Relaxed crystal structures

Pb3Fe10SnO20 (C2/m), relaxed in r2SCAN+U:
{"group": "C2/m", "cell": {"a": 15.847, "b": 11.97, "c": 5.277, "beta": 109.57}, "sites": [["Pb", "2a", 0, 0, 0], ["Pb", "4i", 0.2765, 0, 0.3542], ["Fe", "4h", 0, 0.363, 0.5], ["Fe", "8j", 0.1371, 0.2807, 0.1656], ["Fe", "8j", 0.1409, 0.1349, 0.6564], ["Sn", "2b", 0, 0.5, 0], ["O", "4i", 0.0965, 0, 0.4909], ["O", "4i", 0.4304, 0, 0.5962], ["O", "8j", 0.0722, 0.3776, 0.8891], ["O", "8j", 0.0834, 0.2548, 0.4283], ["O", "8j", 0.1337, 0.1422, -0.0003], ["O", "8j", 0.241, 0.3626, 0.3444]]}
